Relaxed structures from a DFT study of the gas-phase protolysis Ir(CH2CHCH2)(CO)3 + HCOOH → Ir(HCOO)(CO)3 + CH3CHCH2

They can include metastable forms and fragments. Learned potentials proposed many of the starting structures.

The products' complex (7 C, 7 H, 1 Ir and 5 O atoms, singlet), relaxed in ωB97X-D3(BJ):
20
pbc="F F F"
Ir 0.655 0.663 0.375
C -1.123 -1.209 -1.459
H -1.14 -1.894 -2.325
H -1.354 -1.797 -0.562
C 0.239 -0.556 -1.36
H 0.525 -0.03 -2.279
C 1.32 -1.125 -0.598
H 2.34 -1.085 -0.993
H 1.113 -1.997 0.031
C 1.67 0.851 2.072
O 2.253 0.911 3.044
C -0.747 2.106 0.341
O -1.374 3.033 0.158
C 1.837 1.691 -0.646
O 2.561 2.291 -1.292
O -0.531 -0.643 1.451
C -1.746 -0.325 1.777
H -2.247 -1.135 2.35
O -2.331 0.714 1.519
H -1.921 -0.465 -1.603

The reactants' complex (7 C, 7 H, 1 Ir and 5 O atoms, singlet), relaxed in ωB97X-D3(BJ):
20
pbc="F F F"
Ir 0.034 0.005 1.128
C -1.247 -1.672 0.548
H -2.315 -1.486 0.399
H -1.024 -2.552 1.159
C -0.341 -1.326 -0.511
H -0.668 -0.89 -1.457
C 1.044 -1.45 -0.172
H 1.779 -1.068 -0.886
H 1.365 -2.315 0.417
C 0.626 -0.783 2.839
O 0.961 -1.228 3.832
C -1.438 1.177 1.529
O -2.335 1.844 1.765
C 1.304 1.402 0.753
O 2.077 2.205 0.512
O 1.11 0.861 -2.631
C 0.235 1.681 -2.735
H 0.108 2.347 -3.612
O -0.717 1.916 -1.829
H -0.558 1.333 -1.048
